Relaxed crystal structures

SrIrIn (Pnma), no spin, relaxed in r2SCAN:
{"group": "Pnma", "cell": {"a": 7.628, "b": 4.502, "c": 8.314}, "sites": [["Sr", "4c", 0.0213, 0.25, 0.6782], ["Ir", "4c", 0.2893, 0.25, 0.3841], ["In", "4c", 0.1516, 0.25, 0.0712]]}

CaLuRh2In2 (P21/m), relaxed in r2SCAN:
{"group": "P2_1/m", "cell": {"a": 7.12, "b": 4.198, "c": 8.443, "beta": 88.54}, "sites": [["Ca", "2e", 0.0295, 0.25, 0.6754], ["Lu", "2e", 0.5345, 0.25, 0.8284], ["Rh", "2e", 0.2819, 0.25, 0.3555], ["Rh", "2e", 0.7416, 0.25, 0.1228], ["In", "2e", 0.1421, 0.25, 0.0617], ["In", "2e", 0.6485, 0.25, 0.4412]]}

CaMgRh2In2 (P21/m), no spin, relaxed in r2SCAN:
{"group": "P2_1/m", "cell": {"a": 6.875, "b": 4.22, "c": 8.35, "beta": 86.14}, "sites": [["Ca", "2e", 0.0251, 0.25, 0.6809], ["Mg", "2e", 0.5307, 0.25, 0.8411], ["Rh", "2e", 0.3024, 0.25, 0.3418], ["Rh", "2e", 0.7405, 0.25, 0.1312], ["In", "2e", 0.1504, 0.25, 0.0561], ["In", "2e", 0.6563, 0.25, 0.4543]]}

Ca3IrPd2In3 (P-62m), no spin, relaxed in r2SCAN:
{"group": "P-62m", "cell": {"a": 7.461, "c": 4.156}, "sites": [["Ca", "3g", 0.5938, 0, 0.5], ["In", "3f", 0.2498, 0, 0], ["Pd", "2c", "1/3", "2/3", 0], ["Ir", "1b", 0, 0, 0.5]]}

NaCaRh2In2 (P21/m), relaxed in r2SCAN:
{"group": "P2_1/m", "cell": {"a": 7.334, "b": 4.399, "c": 7.984, "beta": 90.11}, "sites": [["Ca", "2e", 0.0162, 0.25, 0.6787], ["Na", "2e", 0.517, 0.25, 0.8282], ["Rh", "2e", 0.2833, 0.25, 0.3893], ["Rh", "2e", 0.8053, 0.25, 0.1195], ["In", "2e", 0.1691, 0.25, 0.0711], ["In", "2e", 0.65, 0.25, 0.4245]]}

Ca2RuRhIn2 (P21/m), no spin, relaxed in r2SCAN:
{"group": "P2_1/m", "cell": {"a": 7.355, "b": 4.363, "c": 8.18, "beta": 89.79}, "sites": [["Ca", "2e", 0.02, 0.25, 0.6785], ["Ca", "2e", 0.5195, 0.25, 0.8235], ["Rh", "2e", 0.2817, 0.25, 0.3814], ["Ru", "2e", 0.7911, 0.25, 0.122], ["In", "2e", 0.1594, 0.25, 0.0679], ["In", "2e", 0.6524, 0.25, 0.4285]]}

LiCaRh2In2 (P21/m), relaxed in r2SCAN:
{"group": "P2_1/m", "cell": {"a": 7.275, "b": 4.565, "c": 7.277, "beta": 93.06}, "sites": [["Ca", "2e", -0.0054, 0.25, 0.6896], ["Li", "2e", 0.5435, 0.25, 0.7799], ["Rh", "2e", 0.3239, 0.25, 0.4503], ["Rh", "2e", 0.8719, 0.25, 0.0611], ["In", "2e", 0.246, 0.25, 0.0892], ["In", "2e", 0.6687, 0.25, 0.354]]}
